Relaxed crystal structures

Ra2ScPaO6 (Fm-3m), relaxed in r2SCAN:
{"group": "Fm-3m", "cell": {"a": 8.638}, "sites": [["Ra", "8c", 0.25, 0.25, 0.25], ["Sc", "4a", 0, 0, 0], ["Pa", "4b", 0.5, 0.5, 0.5], ["O", "24e", 0.2472, 0, 0]]}

La2ScAlO6 (P21/c), relaxed in r2SCAN:
{"group": "P2_1/c", "cell": {"a": 5.553, "b": 5.544, "c": 9.588, "beta": 125.1}, "sites": [["La", "4e", 0.2573, 0.0226, 0.751], ["Sc", "2a", 0, 0, 0], ["Al", "2d", 0.5, 0, 0.5], ["O", "4e", 0.1868, 0.0117, 0.2606], ["O", "4e", 0.2747, 0.7137, 0.0392], ["O", "4e", 0.3273, 0.2323, 0.0395]]}

Ac2ScGaO6 (R-3), relaxed in r2SCAN:
{"group": "R-3", "cell": {"a": 5.72, "c": 13.841}, "sites": [["Ac", "6c", 0, 0, 0.2507], ["Sc", "3a", 0, 0, 0], ["Ga", "3b", 0, 0, 0.5], ["O", "18f", 0.1185, 0.3412, 0.0847]]}

Ac2ScGaO6 (P21/c), relaxed in r2SCAN:
{"group": "P2_1/c", "cell": {"a": 5.728, "b": 5.681, "c": 9.856, "beta": 125.35}, "sites": [["Ac", "4e", 0.2551, 0.008, 0.7509], ["Sc", "2a", 0, 0, 0], ["Ga", "2d", 0.5, 0, 0.5], ["O", "4e", 0.1927, 0.0039, 0.2554], ["O", "4e", 0.2796, 0.735, 0.0336], ["O", "4e", 0.2997, 0.2442, 0.0336]]}

Ac2ScAlO6 (R-3), relaxed in r2SCAN:
{"group": "R-3", "cell": {"a": 5.636, "c": 13.721}, "sites": [["Ac", "6c", 0, 0, 0.2504], ["Sc", "3a", 0, 0, 0], ["Al", "3b", 0, 0, 0.5], ["O", "18f", 0.137, 0.3474, 0.0864]]}
